Relaxed structures from a DFT study of a free-standing (101) film of 8 cation layers cut from polar orthorhombic (Pca21) Hf0.5Zr0.5O2; polar axis c, Hf and Zr in alternate planes, with 1 × (F⁻ added on the positive face and H⁺ added on the negative face) per 37 Å² cell

They can include metastable forms, forms that only their symmetry keeps from distorting, and reference structures, such as a clean host or a free molecule. Many lattices were held, and may come from another functional. Learned potentials proposed many of the starting structures, and made any amorphous part.

A film (1 F, 1 H, 8 Hf, 32 O and 8 Zr atoms), relaxed in r2SCAN+rVV10:
50
Lattice="5.0387 0 0 0 7.3042 0 0 0 28.6" pbc="T T F"
O 1.812 5.987 7.007
F 4.491 1.028 7.413
O 2.057 2.298 7.769
Zr 1.224 4.325 7.933
Hf 1.271 0.378 8.012
O 4.34 3.958 8.172
O 0.491 6.128 9.135
Zr 3.625 2.309 9.344
O 2.761 0.185 9.478
O 2.226 4.057 9.668
O 0.394 1.442 9.754
Hf 3.771 5.597 9.93
O 4.587 3.969 10.779
Zr 1.34 0.325 11.291
O 2.753 2.04 11.319
O 2.299 5.637 11.537
Hf 1.351 3.689 11.646
O 4.577 6.689 11.553
O 0.424 1.987 12.426
O 2.278 0.182 13.228
Zr 3.681 5.714 13.207
O 2.725 3.679 13.333
O 0.412 4.701 13.311
Hf 3.68 1.792 13.367
O 4.621 0.102 14.216
Zr 1.336 3.803 15.01
O 4.632 2.754 15.073
O 2.705 5.581 15.068
O 2.299 1.8 15.151
Hf 1.332 7.226 15.218
O 0.353 5.497 15.987
Zr 3.689 1.931 16.767
O 0.373 0.844 16.911
O 2.331 3.694 16.873
Hf 3.669 5.314 17.029
O 2.721 7.21 16.984
O 4.694 3.589 17.785
Zr 1.348 7.299 18.619
O 2.662 1.821 18.671
O 4.623 6.258 18.735
O 2.302 5.307 18.799
Hf 1.283 3.481 18.991
O 0.313 1.662 19.616
Zr 3.71 5.415 20.406
Hf 3.59 1.565 20.468
O 0.329 4.412 20.504
O 2.328 7.268 20.485
O 2.858 3.414 20.728
O 4.527 7.143 21.542
H 0.458 7.14 21.593

A film (1 F, 1 H, 8 Hf, 32 O and 8 Zr atoms), relaxed in r2SCAN+rVV10:
50
Lattice="5.0387 0 0 0 7.3042 0 0 0 29.2" pbc="T T F"
F 0.487 0.386 6.98
O 2.618 5.757 8.37
O 2.293 2.132 8.487
Hf 1.464 0.186 8.64
Zr 1.389 4.064 8.555
O 4.568 3.522 8.74
O 0.354 5.935 9.371
Zr 3.697 2.247 10.134
O 0.392 1.187 10.2
O 2.795 0.193 10.306
O 2.217 3.941 10.334
Hf 3.694 5.574 10.343
O 4.593 3.952 11.316
Zr 1.345 0.305 11.957
O 2.714 2.064 12.047
O 2.288 5.624 12.131
O 4.638 6.587 12.071
Hf 1.321 3.717 12.292
O 0.356 1.975 12.962
Zr 3.689 5.724 13.759
O 2.3 0.178 13.864
O 0.393 4.683 13.947
Hf 3.67 1.808 14.014
O 2.717 3.703 13.983
O 4.666 0.096 14.779
O 4.66 2.746 15.7
Zr 1.355 3.827 15.653
O 2.733 5.601 15.685
O 2.313 1.806 15.787
Hf 1.347 7.228 15.843
O 0.377 5.512 16.623
Zr 3.709 1.945 17.401
O 0.381 0.844 17.533
O 2.354 3.709 17.503
Hf 3.683 5.333 17.649
O 2.737 7.223 17.615
O 4.716 3.603 18.407
Zr 1.363 0.006 19.245
O 2.675 1.835 19.301
O 2.318 5.32 19.425
O 4.639 6.269 19.364
Hf 1.299 3.496 19.622
O 0.325 1.674 20.239
Zr 3.725 5.429 21.032
Hf 3.604 1.578 21.096
O 0.343 4.424 21.133
O 2.343 7.281 21.113
O 2.873 3.428 21.358
H 0.473 7.153 22.22
O 4.542 7.157 22.169

A film (1 F, 1 H, 8 Hf, 32 O and 8 Zr atoms), relaxed in r2SCAN+rVV10:
50
Lattice="5.0387 0 0 0 7.3042 0 0 0 30.2" pbc="T T F"
O 1.828 5.991 7.02
F 4.506 1.029 7.428
O 2.072 2.3 7.786
Zr 1.239 4.328 7.946
Hf 1.286 0.38 8.027
O 4.356 3.956 8.179
O 0.503 6.128 9.146
Zr 3.642 2.314 9.357
O 2.775 0.185 9.496
O 2.243 4.063 9.681
O 0.408 1.439 9.769
Hf 3.786 5.6 9.946
O 4.605 3.966 10.783
Zr 1.356 0.329 11.307
O 2.767 2.046 11.334
O 2.316 5.638 11.558
O 4.594 6.687 11.569
Hf 1.366 3.691 11.658
O 0.436 1.988 12.437
O 2.296 0.192 13.246
Zr 3.694 5.72 13.226
O 0.418 4.691 13.318
Hf 3.698 1.794 13.387
O 2.738 3.681 13.359
O 4.647 0.101 14.226
Zr 1.339 3.799 15.019
O 4.654 2.722 15.09
O 2.712 5.611 15.088
O 2.308 1.796 15.184
Hf 1.339 7.234 15.243
O 0.346 5.49 15.965
Zr 3.683 1.936 16.807
O 2.339 3.731 16.862
O 0.391 0.804 16.964
Hf 3.697 5.323 17.026
O 2.772 7.232 17.049
O 4.685 3.561 17.725
Zr 1.406 0.083 18.674
O 2.635 1.938 18.707
O 2.233 5.342 18.788
O 4.745 6.092 18.805
Hf 1.22 3.453 18.989
O 0.326 1.553 19.634
Zr 3.54 5.409 20.318
O 2.802 0.038 20.519
O 4.916 3.922 20.501
Hf 3.707 2.022 20.662
O 2.457 3.659 20.724
O 4.127 1.637 22.531
H 4.724 2.006 23.18
